Relaxed structures from a DFT study of the aqueous equilibrium [MoF3(H2O)3] + F⁻ ⇌ [MoF4(H2O)2]⁻ + H2O

They can include metastable forms and fragments. Learned potentials proposed many of the starting structures.

A dissolved species (4 F, 4 H, 1 Mo and 2 O atoms, charge -1, quartet), relaxed in B3LYP-D4 in a continuum of water:
11
pbc="F F F"
Mo -0.016 -0.187 -0.81
F 1.7 -1.261 -0.492
F 0.758 0.675 -2.467
F -1.728 0.929 -0.951
F -0.836 -1.69 -1.887
O 0.872 1.463 0.403
O -0.847 -1.126 1.036
H -0.195 -1.429 1.69
H 0.244 2.029 0.884
H 1.544 1.205 1.056
H -1.497 -0.606 1.537

A dissolved species with 12 outer waters (4 F, 28 H, 1 Mo and 14 O atoms, charge -1, quartet), relaxed in B3LYP-D4 in a continuum of water:
47
pbc="F F F"
Mo -0.156 -0.438 -0.87
F 1.804 -1 -0.893
F 0.191 0.738 -2.506
F -2.139 0.18 -0.924
F -0.626 -2.023 -2.103
O 0.247 1.191 0.529
O -0.43 -1.715 0.87
H 0.323 -1.653 1.515
H -0.457 1.284 1.227
H 1.123 1.134 1.011
H -1.259 -1.539 1.405
O -2.645 -1.151 2.241
H -3.264 -1.303 1.487
H -2.507 -0.178 2.27
O -1.883 1.537 2.147
H -2.325 2.061 1.429
H -1.839 2.119 2.92
O 3.943 1.599 -0.554
H 4.63 2.277 -0.466
H 3.257 1.998 -1.154
O 2.018 2.628 -2.19
H 1.388 1.887 -2.375
H 1.467 3.248 -1.674
O 2.867 -3.041 0.455
H 2.584 -2.74 1.339
H 2.501 -2.334 -0.125
O -0.074 3.735 -0.541
H 0.111 2.87 -0.108
H 0.127 4.403 0.132
O -4.001 -1.563 -0.14
H -3.401 -0.867 -0.494
H -3.576 -2.394 -0.455
O -2.496 -3.697 -1.163
H -1.776 -3.121 -1.513
H -2.085 -4.192 -0.439
O 1.695 -1.474 2.534
H 1.52 -1.455 3.487
H 2.092 -0.599 2.314
O 2.622 0.997 1.7
H 2.802 1.681 2.362
H 3.19 1.221 0.909
O -2.754 2.669 -0.174
H -2.569 1.776 -0.55
H -1.946 3.183 -0.379
O 0.765 -2.368 -4.369
H 0.691 -3.307 -4.59
H 0.249 -2.266 -3.536

A dissolved species with 12 outer waters (4 F, 28 H, 1 Mo and 14 O atoms, charge -1, quartet), relaxed in B3LYP-D4 in a continuum of water:
47
pbc="F F F"
Mo 0.622 -0.829 -0.243
F 2.067 -1.729 0.941
F 2.047 -0.31 -1.6
F -0.791 0.122 -1.417
F 0.278 -2.599 -1.244
O 0.919 1.037 0.811
O -0.852 -1.465 1.227
H -0.453 -1.684 2.106
H 0.113 1.434 1.233
H 1.652 0.985 1.484
H -1.674 -0.929 1.376
O 4.836 1.788 0.644
H 5.046 2.675 0.976
H 4.277 1.939 -0.166
O -1.416 2.103 1.638
H -1.548 2.604 2.457
H -2.108 1.399 1.624
O -3.263 -0.804 -1.243
H -2.377 -0.392 -1.392
H -3.051 -1.77 -1.238
O -5.051 -0.156 -3.235
H -4.417 -0.381 -2.512
H -5.757 0.341 -2.796
O 0.782 -2.2 3.252
H 1.426 -2.092 2.515
H 1.013 -1.505 3.888
O 3.281 2.047 -1.561
H 2.575 2.724 -1.432
H 2.806 1.183 -1.59
O 3.071 0.464 2.279
H 2.952 -0.415 1.863
H 3.756 0.921 1.731
O -3.118 -0.019 1.335
H -3.348 -0.292 0.406
H -3.848 -0.307 1.902
O -1.151 2.769 -1.083
H -1.005 1.821 -1.303
H -1.328 2.739 -0.12
O -2.289 -3.391 -1.287
H -2.45 -3.868 -0.459
H -1.333 -3.149 -1.256
O 1.308 3.977 -1.227
H 0.417 3.544 -1.168
H 1.428 4.412 -0.37
O 2.358 -4.124 -1.985
H 1.578 -3.587 -1.714
H 2.021 -5.03 -2.045
